Relaxed structures: F-43m GaSb(100) on P4/nmm LaCuOS(001)

4 cells of GaSb(100) on 5 of LaCuOS(001), with [01-1] along [120]; the film is strained by +2.6% and +2.6% in the plane and −2.4% along its normal. The learned potential PET-MAD placed the film on the substrate, for up to three pairs of terminations. DFT then relaxed up to 6 Å on each side of the interface, with the rest of the substrate held and the rest of the film rigid, and the same atoms of each slab alone.

The interface (30 Cu, 32 Ga, 30 La, 30 O, 30 S and 32 Sb atoms), relaxed in r2SCAN+rVV10:
184
Lattice="3.9645 7.929 0 -7.929 3.9645 0 0 0 61.44" pbc="T T F"
Cu -3.971 3.955 6.736
Cu -0.006 3.955 6.736
Cu -3.971 7.919 6.736
Cu -0.006 7.919 6.736
Cu 3.958 7.919 6.736
S 0.002 1.972 7.521
S -3.963 5.936 7.521
S 0.002 5.936 7.521
S -3.963 9.901 7.521
S 0.002 9.901 7.521
La -5.944 3.966 9.273
La -1.98 3.966 9.273
La -5.944 7.93 9.273
La -1.98 7.93 9.273
La 1.984 7.93 9.273
O -1.981 1.983 10.53
O -7.927 3.965 10.511
O -3.962 3.965 10.511
O 0.003 3.965 10.511
O -5.945 5.948 10.53
O -1.981 5.948 10.53
O 1.984 5.948 10.53
O -3.962 7.929 10.511
O 0.003 7.929 10.511
O -1.981 9.912 10.53
La -3.963 1.982 11.791
La 0.002 1.982 11.791
La -3.963 5.947 11.791
La 0.002 5.947 11.791
La -3.963 9.911 11.791
S -5.947 3.965 13.384
S -1.982 3.965 13.384
S 1.982 3.965 13.384
S -1.982 7.929 13.384
S 1.982 7.929 13.384
Cu 0 0 14.732
Cu -1.982 1.982 14.732
Cu -3.965 3.965 14.732
Cu 0 3.965 14.732
Cu -5.947 5.947 14.732
Cu -1.982 5.947 14.732
Cu 1.982 5.947 14.732
Cu -3.965 7.929 14.732
Cu 0 7.929 14.732
Cu -1.982 9.911 14.732
S -3.964 1.982 16.079
S 0 1.982 16.079
S -3.965 5.947 16.079
S 0 5.947 16.079
S -3.965 9.911 16.079
La -5.947 3.965 17.698
La -1.982 3.965 17.698
La 1.982 3.965 17.698
La -1.982 7.929 17.698
La 1.982 7.929 17.698
O 0 0 18.964
O -1.982 1.982 18.964
O -3.965 3.965 18.964
O 0 3.965 18.964
O -5.947 5.947 18.964
O -1.982 5.947 18.964
O 1.982 5.947 18.964
O -3.965 7.929 18.964
O 0 7.929 18.964
O -1.982 9.911 18.964
La -3.964 1.982 20.23
La 0 1.982 20.23
La -3.965 5.947 20.23
La 0 5.947 20.23
La -3.965 9.911 20.23
S -5.947 3.965 21.848
S -1.982 3.965 21.848
S 1.982 3.965 21.848
S -1.982 7.929 21.848
S 1.982 7.929 21.848
Cu 0 0 23.196
Cu -1.982 1.982 23.196
Cu -3.965 3.965 23.196
Cu 0 3.965 23.196
Cu -5.947 5.947 23.196
Cu -1.982 5.947 23.196
Cu 1.982 5.947 23.196
Cu -3.965 7.929 23.196
Cu 0 7.929 23.196
Cu -1.982 9.911 23.196
S -3.964 1.982 24.543
S 0 1.982 24.543
S -3.965 5.947 24.543
S 0 5.947 24.543
S -3.965 9.911 24.543
La -1.981 3.975 26.125
La -5.961 3.973 26.157
La -5.908 7.943 26.158
La -1.98 7.938 26.166
La 1.996 7.928 26.175
O -1.979 1.988 27.416
O -3.965 3.969 27.358
O 0.022 3.985 27.352
O -5.942 5.959 27.414
O -1.975 5.965 27.4
O -1.996 9.91 27.445
O 2.019 5.959 27.496
O 0.016 7.935 27.455
O -3.953 7.953 27.468
O -3.962 11.884 27.47
La -3.972 2.025 28.669
La -0.003 2.022 28.674
La -3.964 5.934 28.698
La 0.01 5.914 28.656
La -3.931 9.92 28.76
S -1.945 4.117 30.1
S -5.751 3.866 30.251
S -1.993 7.889 30.348
S 1.788 3.818 30.458
S 2.244 8.162 30.723
Cu -2.422 2.378 31.335
Cu -6.159 5.767 31.412
Cu -1.317 5.725 31.468
Cu 1.212 5.252 32.087
Cu -4.602 3.494 32.159
Ga -0.647 1.241 32.538
Ga -2.486 7.745 32.543
Sb -4.673 8.755 33.624
Sb -0.385 6.447 33.7
Sb -2.742 2.688 33.776
Sb -6.282 4.614 33.801
Ga -1.584 4.635 35.246
Ga -5.501 6.742 35.23
Ga 0.434 8.558 35.237
Ga -3.534 10.54 35.231
Sb 0.407 3.651 36.739
Sb -3.555 5.653 36.73
Sb 2.426 7.599 36.734
Sb -1.547 9.569 36.733
Ga -0.566 1.663 38.232
Ga -4.531 3.645 38.232
Ga 1.416 5.628 38.232
Ga -2.549 7.61 38.232
Sb -2.549 2.654 39.723
Sb -6.513 4.636 39.723
Sb -0.567 6.619 39.723
Sb -4.531 8.601 39.723
Ga -1.558 4.637 41.214
Ga -5.522 6.619 41.214
Ga 0.425 8.601 41.214
Ga -3.54 10.583 41.214
Sb 0.425 3.645 42.705
Sb -3.54 5.628 42.705
Sb 2.407 7.61 42.705
Sb -1.558 9.592 42.705
Ga -0.566 1.663 44.196
Ga -4.531 3.645 44.196
Ga 1.416 5.628 44.196
Ga -2.549 7.61 44.196
Sb -2.549 2.654 45.687
Sb -6.513 4.636 45.687
Sb -0.567 6.619 45.687
Sb -4.531 8.601 45.687
Ga -1.558 4.637 47.178
Ga -5.522 6.619 47.178
Ga 0.425 8.601 47.178
Ga -3.54 10.583 47.178
Sb 0.425 3.645 48.669
Sb -3.54 5.628 48.669
Sb 2.407 7.61 48.669
Sb -1.558 9.592 48.669
Ga -0.566 1.663 50.16
Ga -4.531 3.645 50.16
Ga 1.416 5.628 50.16
Ga -2.549 7.61 50.16
Sb -2.553 2.659 51.64
Sb -6.507 4.636 51.64
Sb -0.56 6.618 51.64
Sb -4.535 8.606 51.64
Ga -1.556 4.638 53.177
Ga -5.522 6.621 53.178
Ga 0.425 8.603 53.178
Ga -3.539 10.584 53.177
Sb 0.297 3.393 54.756
Ga -4.521 3.651 54.83
Ga 1.426 5.633 54.83
Sb -3.406 5.894 54.757
Sb 2.541 7.877 54.757
Sb -1.686 9.34 54.756

The strained slab of F-43m GaSb(100) alone (32 Ga and 32 Sb atoms), relaxed in r2SCAN+rVV10:
64
Lattice="3.9645 7.929 0 -7.929 3.9645 0 0 0 34.56" pbc="T T F"
Ga -0.521 1.696 6.596
Ga -2.503 7.643 6.592
Sb -2.781 2.826 6.687
Sb -6.19 4.531 6.687
Sb -0.243 6.513 6.682
Sb -4.763 8.773 6.683
Ga -1.512 4.671 8.296
Ga -5.477 6.653 8.296
Ga 0.469 8.633 8.296
Ga -3.495 10.616 8.296
Sb 0.468 3.676 9.823
Sb -3.493 5.664 9.823
Sb 2.454 7.646 9.823
Sb -1.514 9.623 9.823
Ga -0.519 1.696 11.316
Ga -4.484 3.678 11.316
Ga 1.463 5.66 11.316
Ga -2.502 7.643 11.316
Sb -2.502 2.687 12.807
Sb -6.466 4.669 12.807
Sb -0.52 6.651 12.807
Sb -4.484 8.634 12.807
Ga -1.511 4.669 14.298
Ga -5.475 6.651 14.298
Ga 0.472 8.634 14.298
Ga -3.493 10.616 14.298
Sb 0.472 3.678 15.789
Sb -3.493 5.66 15.789
Sb 2.454 7.643 15.789
Sb -1.511 9.625 15.789
Ga -0.519 1.696 17.28
Ga -4.484 3.678 17.28
Ga 1.463 5.66 17.28
Ga -2.502 7.643 17.28
Sb -2.502 2.687 18.771
Sb -6.466 4.669 18.771
Sb -0.52 6.651 18.771
Sb -4.484 8.634 18.771
Ga -1.511 4.669 20.261
Ga -5.475 6.651 20.261
Ga 0.472 8.634 20.261
Ga -3.493 10.616 20.261
Sb 0.472 3.678 21.753
Sb -3.493 5.66 21.753
Sb 2.454 7.643 21.753
Sb -1.511 9.625 21.753
Ga -0.519 1.696 23.244
Ga -4.484 3.678 23.244
Ga 1.463 5.66 23.244
Ga -2.502 7.643 23.244
Sb -2.506 2.692 24.723
Sb -6.46 4.668 24.723
Sb -0.514 6.65 24.723
Sb -4.488 8.638 24.723
Ga -1.509 4.67 26.26
Ga -5.475 6.653 26.262
Ga 0.472 8.636 26.262
Ga -3.492 10.617 26.26
Sb 0.344 3.426 27.839
Sb -3.359 5.927 27.84
Sb 2.588 7.909 27.84
Sb -1.639 9.372 27.839
Ga -4.473 3.683 27.914
Ga 1.473 5.666 27.914

The interface (30 Cu, 32 Ga, 30 La, 30 O, 30 S and 32 Sb atoms), relaxed in r2SCAN+rVV10:
184
Lattice="3.9645 7.929 0 -7.929 3.9645 0 0 0 64" pbc="T T F"
Cu -3.971 3.955 6.653
Cu -0.006 3.955 6.653
Cu -3.971 7.919 6.653
Cu -0.006 7.919 6.653
Cu 3.958 7.919 6.653
S 0.002 1.972 7.438
S -3.963 5.936 7.438
S 0.002 5.936 7.438
S -3.963 9.901 7.438
S 0.002 9.901 7.438
La -5.944 3.966 9.19
La -1.98 3.966 9.19
La -5.944 7.93 9.19
La -1.98 7.93 9.19
La 1.984 7.93 9.19
O -1.981 1.983 10.447
O -7.927 3.965 10.428
O -3.962 3.965 10.428
O 0.003 3.965 10.428
O -5.945 5.948 10.447
O -1.981 5.948 10.447
O 1.984 5.948 10.447
O -3.962 7.929 10.428
O 0.003 7.929 10.428
O -1.981 9.912 10.447
La -3.963 1.982 11.708
La 0.002 1.982 11.708
La -3.963 5.947 11.708
La 0.002 5.947 11.708
La -3.963 9.911 11.708
S -5.947 3.965 13.301
S -1.982 3.965 13.301
S 1.982 3.965 13.301
S -1.982 7.929 13.301
S 1.982 7.929 13.301
Cu 0 0 14.648
Cu -1.982 1.982 14.648
Cu -3.965 3.965 14.648
Cu 0 3.965 14.648
Cu -5.947 5.947 14.648
Cu -1.982 5.947 14.648
Cu 1.982 5.947 14.648
Cu -3.965 7.929 14.648
Cu 0 7.929 14.648
Cu -1.982 9.911 14.648
S -3.964 1.982 15.996
S 0 1.982 15.996
S -3.965 5.947 15.996
S 0 5.947 15.996
S -3.965 9.911 15.996
La -5.947 3.965 17.614
La -1.982 3.965 17.614
La 1.982 3.965 17.614
La -1.982 7.929 17.614
La 1.982 7.929 17.614
O 0 0 18.881
O -1.982 1.982 18.881
O -3.965 3.965 18.881
O 0 3.965 18.881
O -5.947 5.947 18.881
O -1.982 5.947 18.881
O 1.982 5.947 18.881
O -3.965 7.929 18.881
O 0 7.929 18.881
O -1.982 9.911 18.881
La -3.964 1.982 20.146
La 0 1.982 20.146
La -3.965 5.947 20.146
La 0 5.947 20.146
La -3.965 9.911 20.146
S -5.947 3.965 21.765
S -1.982 3.965 21.765
S 1.982 3.965 21.765
S -1.982 7.929 21.765
S 1.982 7.929 21.765
Cu 0 0 23.113
Cu -1.982 1.982 23.113
Cu -3.965 3.965 23.113
Cu 0 3.965 23.113
Cu -5.947 5.947 23.113
Cu -1.982 5.947 23.113
Cu 1.982 5.947 23.113
Cu -3.965 7.929 23.113
Cu 0 7.929 23.113
Cu -1.982 9.911 23.113
S -3.964 1.982 24.46
S 0 1.982 24.46
S -3.965 5.947 24.46
S 0 5.947 24.46
S -3.965 9.911 24.46
La -5.926 3.949 26.088
La -1.986 3.953 26.096
La -5.921 7.934 26.076
La -1.955 7.915 26.124
La 1.972 7.925 26.095
O 0.009 3.962 27.296
O -5.912 5.945 27.327
O -3.964 11.873 27.316
O -1.989 1.968 27.4
O -3.949 3.96 27.381
O -1.979 5.931 27.403
O 1.988 5.944 27.383
O -3.94 7.918 27.374
O 0.023 7.926 27.409
O -1.953 9.9 27.381
La 0.04 1.981 28.577
La -0.003 5.904 28.644
La -3.953 9.909 28.616
La -3.961 2.002 28.683
La -3.97 5.937 28.662
S 1.906 3.869 30.19
S -5.987 4.019 30.168
S -1.774 3.907 30.401
S -1.739 7.967 30.417
S 2.173 7.809 30.604
Cu -2.267 9.965 31.271
Cu -2.01 5.97 31.429
Cu -1.118 2.036 31.516
Cu 1.878 5.617 31.465
Cu -6.43 6.052 31.6
Sb -4.154 5.34 32.595
Sb -4.236 10.939 32.562
Ga 0.189 1.593 33.605
Ga 1.91 5.213 33.827
Ga -2.322 6.691 33.876
Ga -4.062 3.336 34.132
Sb -2.022 2.095 35.24
Sb -0.157 6.062 35.31
Sb -4.083 8.105 35.336
Sb -6.211 4.172 35.44
Ga -1.181 4.095 36.839
Ga 0.844 8.117 36.812
Ga -5.112 6.138 36.872
Ga -3.162 10.082 36.895
Sb 0.821 3.142 38.357
Sb -3.143 5.124 38.357
Sb 2.803 7.107 38.357
Sb -1.161 9.089 38.357
Ga -0.17 1.16 39.848
Ga -4.135 3.142 39.848
Ga 1.812 5.124 39.848
Ga -2.152 7.107 39.848
Sb -2.152 2.151 41.339
Sb -6.117 4.133 41.339
Sb -0.17 6.116 41.339
Sb -4.135 8.098 41.339
Ga -1.161 4.133 42.83
Ga -5.126 6.115 42.83
Ga 0.821 8.098 42.83
Ga -3.143 10.08 42.83
Sb 0.821 3.142 44.321
Sb -3.143 5.124 44.321
Sb 2.803 7.107 44.321
Sb -1.161 9.089 44.321
Ga -0.17 1.16 45.812
Ga -4.135 3.142 45.812
Ga 1.812 5.124 45.812
Ga -2.152 7.107 45.812
Sb -2.152 2.151 47.303
Sb -6.117 4.133 47.303
Sb -0.17 6.116 47.303
Sb -4.135 8.098 47.303
Ga -1.161 4.133 48.794
Ga -5.126 6.115 48.794
Ga 0.821 8.098 48.794
Ga -3.143 10.08 48.794
Sb 0.821 3.142 50.285
Sb -3.143 5.124 50.285
Sb 2.803 7.107 50.285
Sb -1.161 9.089 50.285
Ga -0.179 1.14 51.782
Ga -4.125 3.161 51.779
Ga 1.822 5.143 51.779
Ga -2.162 7.087 51.782
Sb -2.148 2.162 53.295
Sb -6.11 4.143 53.294
Sb -0.164 6.125 53.294
Sb -4.13 8.109 53.295
Ga -0.623 3.877 54.66
Ga -5.65 6.39 54.657
Ga 0.296 8.373 54.657
Ga -2.605 9.824 54.66
Sb 0.801 3.098 56.627
Sb -1.181 9.045 56.627

The strained slab of F-43m GaSb(100) alone (32 Ga and 32 Sb atoms), relaxed in r2SCAN+rVV10:
64
Lattice="3.9645 7.929 0 -7.929 3.9645 0 0 0 38.4" pbc="T T F"
Sb 3.219 6.868 6.882
Sb -3.622 5.334 7.028
Ga -0.272 0.494 8.821
Ga -3.717 3.55 8.822
Ga 2.261 5.554 8.821
Ga -2.249 6.476 8.823
Sb -1.977 2.059 10.202
Sb -5.962 4.012 10.216
Sb -0.012 5.982 10.203
Sb -3.966 7.996 10.216
Ga -0.997 4.022 11.747
Ga -4.985 6.015 11.716
Ga 0.949 8.005 11.716
Ga -2.995 9.975 11.732
Sb 0.968 3.04 13.233
Sb -2.996 5.022 13.233
Sb 2.95 7.004 13.233
Sb -1.014 8.986 13.233
Ga -0.023 1.057 14.725
Ga -3.987 3.039 14.725
Ga 1.959 5.022 14.725
Ga -2.005 7.004 14.725
Sb -2.005 2.048 16.215
Sb -5.97 4.031 16.215
Sb -0.023 6.013 16.215
Sb -3.988 7.995 16.215
Ga -1.014 4.031 17.706
Ga -4.979 6.013 17.706
Ga 0.968 7.995 17.706
Ga -2.996 9.977 17.706
Sb 0.968 3.04 19.197
Sb -2.996 5.022 19.197
Sb 2.95 7.004 19.197
Sb -1.014 8.986 19.197
Ga -0.023 1.057 20.688
Ga -3.987 3.039 20.688
Ga 1.959 5.022 20.688
Ga -2.005 7.004 20.688
Sb -2.005 2.048 22.179
Sb -5.97 4.031 22.179
Sb -0.023 6.013 22.179
Sb -3.988 7.995 22.179
Ga -1.014 4.031 23.67
Ga -4.979 6.013 23.67
Ga 0.968 7.995 23.67
Ga -2.996 9.977 23.67
Sb 0.968 3.04 25.161
Sb -2.996 5.022 25.161
Sb 2.95 7.004 25.161
Sb -1.014 8.986 25.161
Ga -0.032 1.037 26.658
Ga -3.978 3.058 26.655
Ga 1.969 5.04 26.655
Ga -2.014 6.984 26.658
Sb -2.001 2.059 28.172
Sb -5.963 4.04 28.17
Sb -0.016 6.022 28.17
Sb -3.983 8.006 28.172
Ga -0.476 3.774 29.537
Ga -5.503 6.288 29.533
Ga 0.443 8.27 29.533
Ga -2.458 9.721 29.537
Sb 0.948 2.995 31.503
Sb -1.034 8.942 31.503
